Relaxed structures from a DFT study of Mg at the Σ3 (111)[1-10] symmetric tilt grain boundary in bcc Mo

They can include metastable forms and reference structures, such as a clean host or a free molecule. Learned potentials proposed many of the starting structures, and made any amorphous part.

A bicrystal and its third vector (MgMo119), relaxed in r2SCAN:
120
Lattice="8.9117 0 -0.0012 4.4559 7.7178 -0.0007 -0.0039 -0.0002 27.873" pbc="T T T"
Mo 3.343 1.929 0.005
Mo 7.799 1.93 0.005
Mo 5.572 5.787 0.006
Mo 10.026 5.787 0.005
Mo 1.105 0.637 1.227
Mo 5.562 0.637 1.227
Mo 3.333 4.496 1.227
Mo 7.789 4.496 1.227
Mo 5.562 3.21 1.921
Mo 10.018 3.21 1.922
Mo 7.79 7.068 1.922
Mo 12.246 7.069 1.923
Mo 3.333 1.923 2.869
Mo 7.789 1.921 2.869
Mo 5.559 5.783 2.869
Mo 10.019 5.783 2.869
Mo 1.106 0.637 3.793
Mo 5.561 0.638 3.793
Mo 3.334 4.495 3.793
Mo 7.789 4.496 3.795
Mo 5.562 3.21 4.687
Mo 10.016 3.21 4.687
Mo 7.789 7.067 4.687
Mo 12.245 7.068 4.692
Mo 3.333 1.923 5.587
Mo 7.789 1.921 5.583
Mo 5.56 5.783 5.583
Mo 10.018 5.783 5.584
Mo 1.11 0.639 6.514
Mo 5.557 0.639 6.514
Mo 3.333 4.49 6.514
Mo 7.789 4.496 6.514
Mo 5.564 3.211 7.415
Mo 10.014 3.211 7.416
Mo 7.789 7.065 7.416
Mo 12.245 7.068 7.421
Mo 3.333 1.923 8.342
Mo 7.789 1.918 8.339
Mo 5.557 5.784 8.339
Mo 10.021 5.784 8.339
Mo 1.108 0.638 9.242
Mo 5.558 0.638 9.242
Mo 3.333 4.492 9.242
Mo 7.789 4.495 9.244
Mo 5.57 3.214 10.131
Mo 10.009 3.214 10.132
Mo 7.79 7.059 10.132
Mo 12.245 7.068 10.151
Mo 3.333 1.923 11.067
Mo 7.789 1.905 11.056
Mo 5.546 5.791 11.055
Mo 10.032 5.791 11.056
Mo 1.113 0.642 12.014
Mo 5.553 0.642 12.014
Mo 3.333 4.486 12.014
Mo 7.79 4.496 11.991
Mo 5.617 3.242 12.694
Mo 9.961 3.241 12.698
Mo 7.789 7.004 12.698
Mo 12.245 7.068 12.716
Mg 3.339 1.928 13.942
Mo 7.795 1.901 13.943
Mo 5.544 5.801 13.942
Mo 10.047 5.801 13.941
Mo 5.628 3.252 15.185
Mo 9.974 3.253 15.189
Mo 7.802 7.014 15.189
Mo 12.257 7.08 15.169
Mo 1.126 0.652 15.87
Mo 5.565 0.652 15.871
Mo 3.345 4.497 15.87
Mo 7.801 4.506 15.893
Mo 3.345 1.934 16.817
Mo 7.802 1.917 16.829
Mo 5.558 5.802 16.828
Mo 10.045 5.802 16.829
Mo 12.257 7.079 17.733
Mo 5.581 3.225 17.753
Mo 10.021 3.225 17.753
Mo 7.801 7.069 17.753
Mo 1.121 0.65 18.642
Mo 5.571 0.65 18.642
Mo 3.346 4.503 18.642
Mo 7.801 4.507 18.64
Mo 3.346 1.934 19.542
Mo 7.801 1.929 19.545
Mo 5.569 5.795 19.545
Mo 10.034 5.795 19.545
Mo 5.577 3.222 20.468
Mo 10.027 3.222 20.469
Mo 7.802 7.076 20.469
Mo 12.257 7.079 20.463
Mo 1.122 0.65 21.37
Mo 5.569 0.65 21.37
Mo 3.346 4.501 21.37
Mo 7.801 4.507 21.37
Mo 3.346 1.934 22.297
Mo 7.802 1.933 22.301
Mo 5.572 5.794 22.301
Mo 10.031 5.794 22.301
Mo 5.575 3.221 23.197
Mo 10.028 3.221 23.197
Mo 7.802 7.078 23.197
Mo 12.258 7.079 23.193
Mo 1.118 0.648 24.091
Mo 5.572 0.648 24.091
Mo 3.345 4.505 24.091
Mo 7.801 4.506 24.09
Mo 3.346 1.934 25.015
Mo 7.801 1.931 25.015
Mo 5.571 5.794 25.015
Mo 10.032 5.794 25.015
Mo 5.573 3.22 25.963
Mo 10.028 3.22 25.963
Mo 7.801 7.079 25.963
Mo 12.257 7.079 25.961
Mo 1.117 0.647 26.658
Mo 5.574 0.647 26.658
Mo 3.346 4.507 26.658
Mo 7.801 4.506 26.658

A bicrystal and its third vector (MgMo59), relaxed in r2SCAN:
60
Lattice="4.4559 0 0.002 0 7.7178 0.0027 0.0128 0.0097 27.8877" pbc="T T T"
Mo 3.343 1.934 0.006
Mo 1.115 5.789 0.004
Mo 1.13 0.66 1.226
Mo 3.358 4.519 1.227
Mo 1.129 3.232 1.917
Mo 3.357 7.09 1.917
Mo 3.358 1.945 2.871
Mo 1.13 5.808 2.869
Mo 1.13 0.66 3.79
Mo 3.357 4.518 3.793
Mo 1.13 3.234 4.688
Mo 3.358 7.092 4.691
Mo 3.358 1.946 5.587
Mo 1.13 5.808 5.579
Mo 1.13 0.667 6.515
Mo 3.358 4.515 6.515
Mo 1.13 3.238 7.413
Mo 3.357 7.087 7.416
Mo 3.357 1.943 8.34
Mo 1.129 5.811 8.332
Mo 1.129 0.663 9.237
Mo 3.357 4.517 9.243
Mo 1.129 3.243 10.13
Mo 3.357 7.084 10.147
Mo 1.129 5.822 11.04
Mo 3.357 1.919 11.055
Mo 1.129 0.672 12.037
Mo 3.357 4.501 12.009
Mo 1.129 3.297 12.682
Mo 3.357 7.024 12.709
Mg 3.356 1.921 13.95
Mo 1.129 5.819 13.948
Mo 1.127 3.284 15.217
Mo 3.355 7.012 15.183
Mo 1.127 0.66 15.863
Mo 3.355 4.49 15.891
Mo 3.355 1.906 16.845
Mo 1.127 5.81 16.855
Mo 3.355 7.072 17.748
Mo 1.127 3.232 17.766
Mo 1.127 0.65 18.663
Mo 3.354 4.505 18.658
Mo 3.354 1.93 19.56
Mo 1.126 5.799 19.564
Mo 1.126 3.226 20.484
Mo 3.354 7.075 20.48
Mo 1.126 0.655 21.384
Mo 3.354 4.503 21.385
Mo 3.354 1.934 22.314
Mo 1.126 5.796 22.316
Mo 1.126 3.223 23.208
Mo 3.354 7.081 23.205
Mo 1.126 0.651 24.11
Mo 3.354 4.508 24.108
Mo 3.354 1.935 25.028
Mo 1.126 5.798 25.027
Mo 1.127 3.225 25.98
Mo 3.355 7.082 25.979
Mo 1.126 0.651 26.673
Mo 3.354 4.511 26.673

A bicrystal and its third vector (MgMo29), relaxed in r2SCAN:
30
Lattice="4.4559 0 -0.0003 2.2279 3.8589 0.0008 -0.0021 0.0073 27.8849" pbc="T T T"
Mo 3.342 1.932 0.007
Mo 1.111 0.652 1.228
Mo 5.567 3.225 1.92
Mo 3.339 1.939 2.873
Mo 1.111 0.652 3.795
Mo 5.567 3.225 4.697
Mo 3.339 1.938 5.591
Mo 1.111 0.652 6.517
Mo 5.567 3.224 7.423
Mo 3.339 1.938 8.333
Mo 1.111 0.652 9.244
Mo 5.567 3.224 10.15
Mo 3.339 1.938 11.029
Mo 1.111 0.652 12.069
Mo 5.567 3.225 12.664
Mg 3.339 1.939 13.949
Mo 5.568 3.226 15.235
Mo 1.112 0.654 15.83
Mo 3.34 1.94 16.87
Mo 5.568 3.227 17.749
Mo 1.112 0.654 18.655
Mo 3.34 1.94 19.566
Mo 5.568 3.226 20.476
Mo 1.112 0.654 21.382
Mo 3.34 1.94 22.308
Mo 5.568 3.226 23.202
Mo 1.112 0.654 24.104
Mo 3.34 1.94 25.026
Mo 5.568 3.227 25.979
Mo 1.112 0.654 26.671
